Relaxed crystal structures

ScSiCl (P4/nmm), relaxed in r2SCAN:
{"group": "P4/nmm", "origin": 2, "cell": {"a": 3.513, "c": 9.318}, "sites": [["Sc", "2c", 0.25, 0.25, 0.2264], ["Si", "2a", 0.75, 0.25, 0], ["Cl", "2c", 0.25, 0.25, 0.6481]]}

ThSiS (P4/nmm), relaxed in r2SCAN:
{"group": "P4/nmm", "origin": 2, "cell": {"a": 3.9, "c": 8.708}, "sites": [["Th", "2c", 0.25, 0.25, 0.278], ["Si", "2a", 0.75, 0.25, 0], ["S", "2c", 0.25, 0.25, 0.6269]]}
